Relaxed structures from a DFT study of an adatom of Ga on free-standing monolayer GaS

They can include metastable forms and reference structures, such as a clean host or a free molecule. Learned potentials proposed many of the starting structures, and made any amorphous part.

A slab (Ga73S72, net moment 1 μB), relaxed in HSE06:
145
Lattice="21.5908 0 0 -10.7954 18.6982 0 0 0 21" pbc="T T F"
S 17.999 2.12 7.249
S 5.366 17.635 7.245
S 9.075 17.615 7.213
S 0.009 2.082 7.322
S 3.606 2.077 7.334
S 7.203 2.076 7.344
S -1.798 5.203 7.349
S 1.802 5.197 7.335
S 5.401 5.193 7.339
S 9 5.191 7.346
S -3.598 8.308 7.348
S 0 8.312 7.339
S 3.598 8.31 7.339
S 7.199 8.306 7.337
S 10.8 8.305 7.342
S -5.393 11.423 7.343
S -1.798 11.426 7.345
S 1.796 11.425 7.338
S 5.395 11.421 7.33
S 9.001 11.419 7.329
S 12.603 11.417 7.336
S -7.185 14.537 7.333
S -3.593 14.542 7.343
S 0.001 14.544 7.347
S 3.59 14.538 7.345
S 7.197 14.533 7.312
S 10.815 14.524 7.311
S -8.97 17.654 7.317
S -5.386 17.658 7.339
S 10.8 2.076 7.358
S 14.395 2.077 7.372
S 12.599 5.19 7.357
S 16.192 5.188 7.352
S 14.397 8.303 7.35
S -1.792 17.66 7.351
S 1.803 17.664 7.35
Ga 7.237 18.677 8.188
Ga 7.204 -0.001 8.411
Ga 14.443 -0.001 8.419
Ga 1.806 3.118 8.393
Ga 5.402 3.115 8.404
Ga 8.999 3.115 8.414
Ga 12.593 3.117 8.428
Ga 16.218 3.075 8.423
Ga 19.785 3.107 8.373
Ga 0.005 6.237 8.404
Ga 3.601 6.232 8.402
Ga 7.2 6.231 8.406
Ga 10.798 6.231 8.413
Ga 14.403 6.225 8.421
Ga 17.98 6.229 8.413
Ga -5.396 9.346 8.412
Ga -1.8 9.348 8.409
Ga 1.798 9.35 8.404
Ga 5.399 9.346 8.4
Ga 8.999 9.345 8.4
Ga 12.599 9.344 8.408
Ga -7.193 12.461 8.403
Ga -3.597 12.465 8.409
Ga 0 12.467 8.409
Ga 3.597 12.459 8.401
Ga 7.199 12.459 8.386
Ga 10.803 12.458 8.393
Ga -8.989 15.577 8.385
Ga -5.392 15.58 8.404
Ga -1.796 15.582 8.413
Ga 1.797 15.594 8.411
Ga 5.403 15.593 8.364
Ga 9.012 15.576 8.351
Ga -10.784 18.686 8.359
Ga -7.187 18.696 8.398
Ga 0.012 18.694 8.421
Ga 17.472 0.303 10.509
Ga 21.58 0.008 10.823
Ga -1.779 3.121 10.843
Ga 7.198 12.45 10.847
Ga 5.403 15.562 10.833
Ga 8.983 15.587 10.815
Ga 12.588 15.586 10.848
Ga 3.594 -0.001 10.859
Ga 7.192 -0.001 10.871
Ga 14.385 0.029 10.873
Ga 1.812 3.122 10.854
Ga 5.399 3.116 10.865
Ga 8.99 3.117 10.875
Ga 12.573 3.129 10.889
Ga 16.166 3.11 10.876
Ga 0.005 6.24 10.864
Ga 3.6 6.233 10.864
Ga 7.197 6.233 10.867
Ga 10.792 6.238 10.874
Ga 14.396 6.239 10.883
Ga 17.978 6.232 10.875
Ga -1.801 9.35 10.87
Ga 5.398 9.347 10.861
Ga 8.997 9.347 10.861
Ga -5.399 9.352 10.874
Ga 1.798 9.35 10.866
Ga 12.593 9.354 10.869
Ga -7.199 12.468 10.864
Ga -3.6 12.467 10.87
Ga -0.001 12.467 10.869
Ga 3.595 12.458 10.86
Ga 10.794 12.47 10.853
Ga -5.401 15.582 10.865
Ga -1.801 15.582 10.874
Ga 1.793 15.596 10.872
Ga -0.004 18.694 10.883
S 8.909 17.707 11.745
S 0.007 2.074 11.908
S 3.598 2.076 11.928
S 7.191 2.077 11.938
S 10.782 2.078 11.95
S -1.795 5.191 11.919
S 1.801 5.193 11.929
S 5.397 5.194 11.932
S 8.992 5.197 11.939
S 12.588 5.207 11.949
S -3.597 8.313 11.939
S 0.001 8.312 11.935
S 3.599 8.311 11.929
S 7.197 8.312 11.93
S 10.792 8.317 11.936
S 14.389 8.322 11.941
S -5.401 11.432 11.935
S -1.8 11.428 11.935
S 1.8 11.426 11.934
S 5.4 11.426 11.925
S 8.996 11.429 11.922
S 12.588 11.436 11.928
S -7.208 14.549 11.924
S -3.604 14.543 11.936
S 0 14.541 11.938
S 3.605 14.542 11.915
S 7.203 14.539 11.898
S 10.779 14.556 11.904
S -9.014 17.665 11.91
S -5.407 17.659 11.932
S -1.81 17.658 11.943
S 14.373 2.09 11.96
S 18.016 2.098 11.958
S 16.186 5.213 11.962
S 5.391 17.628 11.951
S 1.781 17.656 11.961
Ga 7.449 18.539 13.787

A slab (Ga73S72, charge -1), relaxed in r2SCAN+rVV10:
145
Lattice="21.4627 0 0 -10.7314 18.5873 0 0 0 21" pbc="T T F"
S 14.217 2.019 7.114
S 16.107 5.258 7.084
S 7.124 2.061 7.226
S 10.676 2.054 7.201
S 8.929 5.181 7.223
S 12.513 5.175 7.209
S 10.726 8.289 7.245
S 14.306 8.281 7.242
S -1.806 17.536 7.246
S 3.557 2.061 7.265
S 17.846 2.126 7.3
S 1.793 5.173 7.284
S 5.359 5.178 7.26
S -3.553 8.258 7.271
S 0.016 8.256 7.298
S 3.587 8.284 7.29
S 7.152 8.293 7.268
S -1.773 11.348 7.287
S -5.355 11.355 7.267
S 1.81 11.377 7.303
S 5.379 11.398 7.308
S 8.941 11.397 7.303
S 12.52 11.371 7.277
S -3.572 14.441 7.271
S 0.01 14.448 7.282
S -7.153 14.451 7.288
S 3.608 14.496 7.327
S 7.168 14.505 7.34
S 10.732 14.478 7.311
S -8.934 17.547 7.272
S -5.374 17.544 7.265
S 1.775 17.543 7.263
S -0.054 2.091 7.417
S -1.769 5.111 7.386
S 5.399 17.623 7.374
S 8.918 17.591 7.406
Ga 12.497 3.081 8.249
Ga 15.932 3.205 8.21
Ga 7.148 0 8.317
Ga 10.715 0.002 8.307
Ga 5.353 3.101 8.318
Ga 8.918 3.104 8.286
Ga 7.156 6.214 8.32
Ga 10.734 6.206 8.29
Ga 14.342 6.18 8.272
Ga 17.855 6.173 8.326
Ga -5.357 9.28 8.329
Ga 8.949 9.317 8.344
Ga 12.528 9.294 8.332
Ga -3.569 12.377 8.349
Ga -5.358 15.481 8.346
Ga -1.785 15.482 8.34
Ga -7.159 18.584 8.348
Ga 14.281 0.041 8.353
Ga 1.792 3.112 8.369
Ga 0.014 6.193 8.39
Ga 3.579 6.209 8.352
Ga -1.781 9.281 8.365
Ga 1.797 9.307 8.37
Ga 5.374 9.325 8.362
Ga -7.143 12.381 8.351
Ga 0.006 12.391 8.366
Ga 3.592 12.429 8.386
Ga 7.161 12.44 8.395
Ga 10.745 12.41 8.371
Ga -8.935 15.496 8.376
Ga 1.788 15.504 8.367
Ga 8.96 15.515 8.441
Ga 5.389 15.563 8.418
Ga -10.704 18.576 8.393
Ga 19.558 3.059 8.535
Ga 17.89 0.12 8.555
Ga 15.969 2.871 10.601
Ga 10.69 0.005 10.746
Ga 8.916 3.106 10.721
Ga 12.45 3.091 10.687
Ga 14.384 6.083 10.715
Ga 10.739 6.204 10.724
Ga 7.154 -0.001 10.754
Ga 14.206 0.027 10.805
Ga 1.901 3.119 10.794
Ga 5.392 3.102 10.755
Ga 17.867 6.101 10.77
Ga 0.03 6.19 10.82
Ga 3.596 6.215 10.791
Ga 7.168 6.214 10.756
Ga 12.554 9.246 10.768
Ga 16.11 9.246 10.766
Ga -1.788 9.254 10.802
Ga 1.801 9.312 10.808
Ga 5.38 9.326 10.799
Ga 8.956 9.31 10.781
Ga -7.129 12.357 10.788
Ga -3.568 12.362 10.787
Ga 0.001 12.381 10.802
Ga 3.597 12.444 10.823
Ga 7.165 12.445 10.833
Ga 10.772 12.371 10.808
Ga -8.908 15.471 10.821
Ga -5.344 15.47 10.782
Ga -1.785 15.477 10.778
Ga 1.781 15.498 10.803
Ga -10.666 18.525 10.806
Ga -7.127 18.574 10.79
Ga 17.354 0.802 10.856
Ga 9.014 15.481 10.88
Ga 5.412 15.622 10.851
Ga 19.666 3.005 11.028
S 7.16 2.067 11.827
S 10.664 2.074 11.801
S 14.137 2.093 11.838
S 16.123 4.968 11.78
S 5.393 5.169 11.836
S 8.952 5.168 11.806
S 12.517 5.154 11.763
S -3.582 8.196 11.841
S 14.336 8.176 11.81
S 10.74 8.251 11.834
S -5.336 17.54 11.848
S -1.81 17.548 11.836
S 9.002 17.552 11.81
S 0.172 2.042 11.86
S 3.655 2.057 11.869
S -1.759 5.185 11.888
S 1.836 5.172 11.893
S 0.023 8.267 11.885
S 3.599 8.279 11.87
S 7.168 8.271 11.851
S -5.348 11.313 11.855
S -1.787 11.33 11.868
S 12.558 11.305 11.86
S 1.805 11.38 11.88
S 5.378 11.384 11.89
S 8.958 11.366 11.873
S -7.113 14.421 11.866
S -3.564 14.432 11.857
S -0.008 14.445 11.869
S 10.804 14.402 11.918
S 3.597 14.516 11.882
S 7.17 14.501 11.925
S -8.863 17.527 11.907
S 1.699 17.553 11.868
S 5.302 17.695 11.895
S 18.424 1.899 12.606
Ga 20.088 0.484 13.916

A slab (Ga73S72, charge -1), relaxed in r2SCAN+rVV10:
145
Lattice="21.4627 0 0 -10.7314 18.5873 0 0 0 21" pbc="T T F"
S 14.232 2.015 7.087
S 16.091 5.269 7.117
S 10.715 2.062 7.246
S 8.919 5.158 7.247
S 12.507 5.168 7.216
S 10.712 8.269 7.228
S 14.291 8.319 7.206
S -5.358 11.387 7.248
S 12.51 11.39 7.23
S 3.559 2.059 7.31
S 7.146 2.063 7.276
S 17.813 2.074 7.294
S 1.756 5.132 7.335
S 5.335 5.15 7.3
S -0.017 8.221 7.322
S 3.554 8.235 7.303
S -3.574 8.284 7.262
S 7.13 8.251 7.268
S 1.785 11.336 7.299
S 5.354 11.344 7.288
S -1.776 11.36 7.28
S 8.928 11.361 7.262
S -7.148 14.473 7.265
S -3.56 14.465 7.27
S 0.019 14.453 7.285
S 3.591 14.45 7.296
S 7.149 14.452 7.283
S 10.726 14.479 7.265
S 1.804 17.54 7.272
S -8.933 17.555 7.272
S -5.359 17.561 7.286
S -1.778 17.552 7.266
S -0.045 2.073 7.4
S -1.831 5.107 7.366
S 5.421 17.568 7.384
S 8.895 17.593 7.415
Ga 15.924 3.191 8.211
Ga 7.17 0 8.349
Ga 10.748 0.004 8.331
Ga 14.314 0.042 8.327
Ga 8.946 3.096 8.333
Ga 12.552 3.081 8.276
Ga 7.139 6.183 8.343
Ga 10.724 6.193 8.296
Ga 14.313 6.229 8.254
Ga -5.374 9.312 8.31
Ga 8.93 9.286 8.323
Ga 12.504 9.317 8.293
Ga -7.156 12.401 8.319
Ga -3.568 12.398 8.34
Ga 10.724 12.404 8.321
Ga -8.941 15.498 8.347
Ga -5.353 15.492 8.344
Ga -1.771 15.494 8.348
Ga 1.773 3.075 8.437
Ga 5.358 3.081 8.369
Ga -0.051 6.144 8.411
Ga 3.541 6.17 8.389
Ga 17.839 6.205 8.35
Ga -1.8 9.292 8.363
Ga 1.766 9.266 8.381
Ga 5.346 9.275 8.359
Ga 0.005 12.39 8.362
Ga 3.572 12.382 8.366
Ga 7.145 12.387 8.352
Ga 1.805 15.493 8.363
Ga 5.376 15.483 8.389
Ga 8.933 15.484 8.368
Ga -10.708 18.575 8.394
Ga -7.156 18.581 8.374
Ga 17.862 0.125 8.529
Ga 19.571 3.042 8.545
Ga 16.236 3.324 10.603
Ga 12.659 3.092 10.719
Ga 10.73 6.188 10.73
Ga 14.282 6.262 10.692
Ga -5.388 9.331 10.749
Ga 12.502 9.316 10.727
Ga 7.197 0 10.786
Ga 10.78 0.016 10.767
Ga 14.382 0.067 10.771
Ga 5.404 3.077 10.805
Ga 9.001 3.096 10.769
Ga 18.722 3.158 10.849
Ga -0.09 6.094 10.843
Ga 3.538 6.163 10.827
Ga 7.148 6.179 10.78
Ga 17.815 6.276 10.802
Ga -1.798 9.301 10.799
Ga 1.756 9.254 10.817
Ga 5.347 9.268 10.796
Ga 8.935 9.276 10.759
Ga -7.151 12.396 10.756
Ga -3.563 12.4 10.777
Ga 0.011 12.4 10.799
Ga 3.569 12.375 10.804
Ga 7.149 12.369 10.79
Ga 10.742 12.371 10.757
Ga 8.982 15.384 10.792
Ga -8.916 15.477 10.787
Ga -5.337 15.486 10.781
Ga -1.757 15.5 10.785
Ga 1.825 15.512 10.799
Ga 5.386 15.468 10.818
Ga -10.646 18.572 10.806
Ga -7.122 18.571 10.818
Ga 1.825 3.045 10.875
Ga 17.961 0.054 11.022
S 0.032 2.02 11.818
S 10.82 2.087 11.811
S 14.497 2.142 11.782
S 8.956 5.164 11.836
S 12.529 5.173 11.769
S 15.993 5.3 11.839
S 10.733 8.254 11.811
S 14.271 8.318 11.806
S 8.952 11.336 11.838
S -5.368 11.386 11.837
S 12.523 11.358 11.83
S -7.125 14.444 11.847
S 1.844 17.594 11.84
S 3.659 2.036 11.912
S 7.22 2.063 11.859
S 1.759 5.133 11.918
S 5.367 5.15 11.869
S -1.939 5.151 11.887
S -0.04 8.219 11.875
S 3.563 8.241 11.885
S 7.153 8.247 11.851
S -3.616 8.344 11.867
S 1.78 11.338 11.876
S 5.362 11.334 11.868
S -1.781 11.376 11.866
S 3.584 14.436 11.882
S 7.171 14.414 11.891
S 10.778 14.399 11.868
S -3.547 14.462 11.855
S 0.028 14.473 11.865
S 9.048 17.421 11.856
S -8.88 17.504 11.903
S -5.314 17.542 11.863
S 5.363 17.52 11.886
S -1.74 17.565 11.854
S 18.291 1.685 12.599
Ga 20.335 0.947 13.913

A slab (Ga73S72, charge -1), relaxed in HSE06:
145
Lattice="21.5908 0 0 -10.7954 18.6982 0 0 0 21" pbc="T T F"
S 14.295 2.035 7.075
S 16.194 5.287 7.056
S 3.574 2.075 7.227
S 7.162 2.074 7.188
S 10.734 2.068 7.165
S 5.385 5.21 7.223
S 8.976 5.212 7.188
S 12.58 5.208 7.176
S -3.58 8.305 7.238
S 7.19 8.343 7.232
S 10.784 8.34 7.209
S 14.387 8.329 7.21
S -5.392 11.421 7.229
S -1.788 11.414 7.248
S 12.591 11.439 7.238
S -7.2 14.537 7.248
S -3.598 14.527 7.23
S 0.005 14.534 7.242
S -5.41 17.648 7.223
S -1.821 17.641 7.206
S 1.78 17.65 7.225
S -8.995 17.654 7.237
S 17.948 2.143 7.267
S 1.798 5.203 7.251
S 0.01 8.304 7.262
S 3.603 8.333 7.253
S 1.816 11.444 7.265
S 5.407 11.466 7.27
S 8.989 11.466 7.264
S 3.625 14.583 7.288
S 7.206 14.595 7.307
S 10.79 14.567 7.275
S 5.425 17.73 7.338
S -0.058 2.102 7.38
S -1.786 5.139 7.355
S 8.963 17.7 7.381
Ga 8.965 3.123 8.242
Ga 12.565 3.101 8.205
Ga 16.02 3.221 8.173
Ga 10.79 6.245 8.248
Ga 14.42 6.218 8.232
Ga 7.186 0 8.268
Ga 10.773 0.003 8.26
Ga 14.361 0.045 8.306
Ga 1.798 3.129 8.326
Ga 5.381 3.12 8.272
Ga 0.008 6.229 8.348
Ga 3.595 6.246 8.307
Ga 17.956 6.208 8.287
Ga 7.193 6.252 8.275
Ga -1.796 9.336 8.32
Ga 16.197 9.335 8.287
Ga 1.802 9.362 8.323
Ga 5.401 9.381 8.315
Ga 8.997 9.374 8.298
Ga 12.596 9.351 8.287
Ga -7.19 12.455 8.303
Ga -3.595 12.451 8.302
Ga 0.001 12.465 8.318
Ga 3.609 12.504 8.339
Ga 7.2 12.515 8.348
Ga 10.805 12.485 8.324
Ga -8.993 15.588 8.328
Ga -5.394 15.573 8.296
Ga -1.801 15.574 8.291
Ga 1.794 15.597 8.318
Ga -7.204 18.695 8.298
Ga 9.009 15.61 8.404
Ga 5.414 15.657 8.373
Ga -10.772 18.69 8.357
Ga 17.986 0.128 8.512
Ga 19.673 3.075 8.493
Ga 16.052 2.888 10.591
Ga 7.195 -0.001 10.729
Ga 10.749 0.006 10.723
Ga 5.42 3.122 10.733
Ga 8.963 3.125 10.701
Ga 12.517 3.112 10.667
Ga 14.462 6.12 10.698
Ga 10.796 6.243 10.706
Ga 7.205 6.252 10.736
Ga 12.623 9.304 10.746
Ga 16.202 9.3 10.748
Ga 14.286 0.035 10.783
Ga 17.453 0.804 10.839
Ga 1.909 3.134 10.776
Ga 17.967 6.136 10.753
Ga 0.026 6.229 10.801
Ga 3.613 6.252 10.769
Ga -1.803 9.31 10.78
Ga 1.807 9.367 10.785
Ga 5.408 9.382 10.776
Ga 9.004 9.367 10.759
Ga -7.175 12.43 10.763
Ga -3.593 12.436 10.763
Ga 10.832 12.445 10.784
Ga -0.004 12.456 10.778
Ga 3.613 12.517 10.799
Ga 7.204 12.521 10.81
Ga -8.963 15.563 10.796
Ga -5.379 15.562 10.756
Ga -1.801 15.57 10.753
Ga 1.786 15.591 10.778
Ga 5.435 15.716 10.829
Ga -10.73 18.636 10.793
Ga -7.167 18.685 10.763
Ga 9.067 15.578 10.867
Ga 19.796 3.021 11.01
S 12.583 5.186 11.737
S 0.177 2.051 11.843
S 3.676 2.068 11.838
S 7.198 2.078 11.796
S 10.721 2.086 11.771
S 14.205 2.107 11.817
S 16.21 5.002 11.757
S 5.42 5.201 11.807
S 8.999 5.2 11.778
S -3.607 8.246 11.812
S 14.415 8.228 11.782
S 3.616 8.329 11.839
S 7.206 8.322 11.821
S 10.798 8.303 11.805
S -5.383 11.382 11.824
S -1.801 11.399 11.836
S 1.81 11.448 11.848
S 9.008 11.435 11.841
S 12.629 11.374 11.829
S -7.157 14.506 11.832
S -3.589 14.518 11.823
S -0.014 14.532 11.836
S -5.368 17.643 11.814
S 9.076 17.649 11.807
S -1.825 17.652 11.804
S 1.705 17.658 11.833
S -1.772 5.215 11.859
S 1.844 5.204 11.862
S 0.018 8.318 11.856
S 5.406 11.453 11.858
S 10.869 14.485 11.887
S 3.61 14.601 11.85
S 7.207 14.589 11.894
S -8.909 17.63 11.872
S 5.318 17.801 11.866
S 18.547 1.902 12.575
Ga 20.174 0.484 13.944

A slab (Ga73S72, charge -2, net moment 1 μB), relaxed in r2SCAN+rVV10:
145
Lattice="21.4627 0 0 -10.7314 18.5873 0 0 0 21" pbc="T T F"
S -3.43 14.409 7.177
S 14.306 2.083 7.342
S 3.625 14.412 7.265
S -7.142 14.455 7.348
S 0.093 14.486 7.331
S -5.361 17.561 7.349
S 1.766 17.609 7.268
S 5.361 17.555 7.336
S 0.006 2.06 7.394
S 3.574 2.061 7.365
S 7.143 2.071 7.395
S 10.715 2.082 7.356
S 17.885 2.067 7.36
S -1.79 5.162 7.365
S 1.788 5.153 7.387
S 5.363 5.156 7.389
S 8.935 5.17 7.364
S 12.513 5.175 7.357
S 16.095 5.175 7.355
S 0.008 8.249 7.357
S -3.571 8.27 7.353
S 3.58 8.253 7.368
S 7.156 8.257 7.367
S 10.728 8.266 7.363
S 14.308 8.274 7.36
S 1.804 11.344 7.351
S 5.381 11.343 7.355
S -5.362 11.37 7.358
S -1.748 11.358 7.372
S 8.952 11.361 7.374
S 12.515 11.368 7.385
S 7.176 14.457 7.358
S 10.744 14.462 7.357
S -1.8 17.552 7.379
S 8.949 17.551 7.384
S -8.933 17.55 7.45
Ga -1.787 3.092 8.443
Ga 8.929 3.103 8.446
Ga 12.512 3.099 8.422
Ga 16.089 3.1 8.423
Ga -3.577 6.206 8.43
Ga 0.001 6.191 8.443
Ga 7.15 6.195 8.448
Ga 10.722 6.202 8.436
Ga 14.304 6.208 8.428
Ga -5.36 9.316 8.427
Ga -1.773 9.299 8.426
Ga 1.79 9.292 8.434
Ga 5.371 9.291 8.439
Ga 8.941 9.302 8.441
Ga 12.515 9.309 8.44
Ga -7.148 12.431 8.445
Ga -3.555 12.444 8.379
Ga 0.046 12.444 8.415
Ga 3.59 12.398 8.408
Ga 7.161 12.398 8.431
Ga -5.202 15.413 8.42
Ga -1.74 15.452 8.405
Ga 5.346 15.48 8.402
Ga 8.974 15.469 8.448
Ga 1.916 15.56 8.402
Ga -0.004 18.582 8.416
Ga 3.551 18.566 8.4
Ga 7.147 18.576 8.427
Ga 1.819 3.072 8.464
Ga 5.332 3.074 8.466
Ga 3.577 6.189 8.452
Ga 10.734 12.433 8.453
Ga -8.862 15.488 8.531
Ga -7.116 18.52 8.537
Ga -3.608 18.565 8.456
Ga 10.734 18.579 8.482
Ga -6.265 16.006 10.488
Ga 0.017 12.427 10.849
Ga -3.622 12.48 10.819
Ga 1.749 15.5 10.82
Ga 5.301 15.49 10.829
Ga 3.539 18.553 10.829
Ga 21.436 0.005 10.915
Ga 1.8 3.097 10.906
Ga 5.33 3.084 10.911
Ga 8.924 3.1 10.878
Ga 12.507 3.093 10.859
Ga 16.078 3.094 10.859
Ga 19.662 3.1 10.877
Ga -0.01 6.201 10.878
Ga 3.571 6.199 10.888
Ga 7.147 6.2 10.883
Ga 10.719 6.201 10.872
Ga 14.298 6.206 10.865
Ga 17.872 6.201 10.866
Ga -5.372 9.316 10.861
Ga -1.798 9.26 10.859
Ga 1.777 9.299 10.87
Ga 5.357 9.299 10.874
Ga 8.932 9.302 10.876
Ga 12.505 9.309 10.873
Ga -7.169 12.448 10.888
Ga 3.565 12.411 10.85
Ga 7.142 12.402 10.869
Ga 10.714 12.428 10.899
Ga -1.838 15.442 10.854
Ga 8.926 15.47 10.891
Ga 12.503 15.488 10.946
Ga -3.633 18.556 10.895
Ga -0.013 18.567 10.852
Ga 7.129 18.578 10.862
Ga 3.567 -0.002 10.951
S 10.722 2.062 11.931
S 14.295 2.06 11.921
S 17.864 2.065 11.936
S -1.807 5.172 11.946
S 12.513 5.165 11.935
S 16.084 5.164 11.935
S -3.593 8.26 11.944
S 10.721 8.262 11.949
S 14.304 8.27 11.936
S -5.357 11.372 11.918
S -1.802 11.357 11.865
S 1.785 11.363 11.932
S 5.348 11.364 11.934
S 8.92 11.356 11.949
S 12.502 11.355 11.945
S 3.539 14.461 11.928
S 7.101 14.462 11.931
S -1.792 17.528 11.909
S 1.774 17.555 11.937
S 5.332 17.551 11.916
S -0.024 2.09 11.968
S 7.152 2.073 11.952
S 1.77 5.185 11.959
S 5.363 5.179 11.961
S 8.939 5.171 11.956
S -0.008 8.265 11.955
S 3.566 8.272 11.952
S 7.145 8.268 11.953
S -7.201 14.419 12.041
S -3.55 14.422 12.013
S -0.071 14.413 12.04
S 10.642 14.439 12.039
S -9.004 17.581 12.012
S 8.896 17.552 11.957
S 3.551 2.138 12.053
S -5.357 17.601 12.051
Ga -2.072 13.454 13.823

A slab (Ga73S72, charge -2, net moment 3 μB), relaxed in r2SCAN+rVV10:
145
Lattice="21.4627 0 0 -10.7314 18.5873 0 0 0 21" pbc="T T F"
S 3.579 2.029 7.17
S 14.292 2.022 7.159
S 7.147 2.057 7.207
S 10.726 2.057 7.207
S -1.792 5.148 7.246
S 1.758 5.182 7.169
S 5.354 5.156 7.196
S 8.939 5.156 7.2
S 12.527 5.154 7.197
S 16.122 5.19 7.156
S -3.572 8.262 7.225
S -0.01 8.261 7.225
S 3.567 8.258 7.207
S 7.147 8.261 7.2
S 10.732 8.261 7.199
S 14.311 8.261 7.204
S -5.364 11.36 7.215
S -1.791 11.36 7.224
S 1.781 11.359 7.217
S 5.356 11.358 7.206
S 8.939 11.369 7.197
S 12.522 11.36 7.204
S -7.15 14.46 7.225
S -3.577 14.453 7.224
S -0.006 14.453 7.227
S 3.567 14.46 7.228
S 7.109 14.463 7.158
S 10.768 14.464 7.154
S -5.37 17.546 7.225
S -1.792 17.548 7.217
S 1.787 17.544 7.228
S -8.957 17.559 7.247
S 0.003 2.066 7.259
S 17.864 2.071 7.265
S 8.938 17.532 7.264
S 5.376 17.56 7.255
Ga 3.566 0.002 8.299
Ga 14.313 0.004 8.301
Ga 17.897 0.005 8.347
Ga 1.841 3.128 8.298
Ga 5.325 3.089 8.276
Ga 8.937 3.085 8.278
Ga 12.552 3.084 8.273
Ga 16.016 3.139 8.3
Ga 19.664 3.084 8.339
Ga -0.004 6.185 8.298
Ga 3.55 6.164 8.275
Ga 7.144 6.189 8.268
Ga 10.737 6.188 8.267
Ga 14.333 6.166 8.271
Ga 17.88 6.183 8.296
Ga -1.791 9.297 8.302
Ga 1.784 9.291 8.289
Ga 5.352 9.295 8.277
Ga 8.94 9.302 8.267
Ga 12.527 9.297 8.276
Ga 16.094 9.291 8.288
Ga -3.582 12.388 8.298
Ga -0.001 12.387 8.299
Ga 3.575 12.39 8.289
Ga 7.159 12.426 8.272
Ga 10.719 12.427 8.27
Ga 14.305 12.389 8.287
Ga 8.938 15.397 8.3
Ga -5.364 15.485 8.302
Ga -1.792 15.49 8.299
Ga 1.781 15.485 8.305
Ga 5.372 15.491 8.3
Ga 12.506 15.49 8.296
Ga -3.581 18.584 8.289
Ga -0.002 18.585 8.29
Ga 10.714 18.585 8.339
Ga 3.564 0.007 10.736
Ga 7.15 0.001 10.726
Ga 10.729 0.003 10.727
Ga 14.317 0.009 10.738
Ga 1.778 3.091 10.719
Ga 5.322 3.096 10.704
Ga 8.939 3.086 10.713
Ga 12.561 3.093 10.702
Ga 16.119 3.075 10.722
Ga 0 6.18 10.735
Ga 3.554 6.157 10.704
Ga 7.146 6.191 10.704
Ga 10.736 6.19 10.703
Ga 14.331 6.154 10.7
Ga 17.876 6.176 10.734
Ga -1.792 9.29 10.734
Ga 1.788 9.289 10.726
Ga 5.354 9.295 10.713
Ga 8.94 9.3 10.702
Ga 12.526 9.297 10.712
Ga 16.089 9.289 10.724
Ga -3.584 12.387 10.734
Ga 0 12.386 10.735
Ga 3.579 12.387 10.727
Ga 7.171 12.43 10.701
Ga 10.707 12.432 10.7
Ga 14.3 12.386 10.724
Ga -5.37 15.487 10.734
Ga -1.793 15.491 10.735
Ga 1.787 15.488 10.736
Ga 5.379 15.492 10.737
Ga 8.934 15.522 10.722
Ga 12.498 15.491 10.733
Ga 17.897 0.006 10.784
Ga 19.668 3.09 10.773
Ga 10.721 18.585 10.774
S 3.571 2.063 11.814
S 7.146 2.069 11.787
S 10.733 2.07 11.785
S 14.309 2.064 11.818
S -1.792 5.17 11.82
S 1.783 5.157 11.814
S 5.362 5.161 11.78
S 8.941 5.163 11.775
S 12.52 5.159 11.775
S 16.096 5.153 11.814
S 14.302 8.249 11.784
S -3.585 8.259 11.799
S -0.001 8.261 11.803
S 3.576 8.251 11.786
S 7.154 8.259 11.775
S 10.727 8.258 11.774
S -5.373 11.354 11.803
S -1.793 11.358 11.809
S 1.789 11.354 11.804
S 5.371 11.357 11.785
S 8.94 11.361 11.774
S 12.507 11.359 11.783
S -7.159 14.45 11.799
S -3.579 14.453 11.809
S -0.006 14.453 11.809
S 3.574 14.45 11.803
S 7.154 14.457 11.818
S 10.722 14.461 11.814
S -8.938 17.548 11.82
S -5.365 17.553 11.803
S -1.792 17.557 11.804
S 1.782 17.554 11.804
S 5.359 17.55 11.822
S -0.045 2.039 11.931
S 17.949 2.032 11.967
S 8.946 17.628 11.97
Ga 19.69 1.044 13.846
